Relaxed crystal structures

YAl (Cmcm), relaxed in revTPSS:
{"group": "Cmcm", "cell": {"a": 3.839, "b": 11.524, "c": 4.394}, "sites": [["Y", "4c", 0, 0.1517, 0.25], ["Al", "4c", 0, 0.4316, 0.25]]}
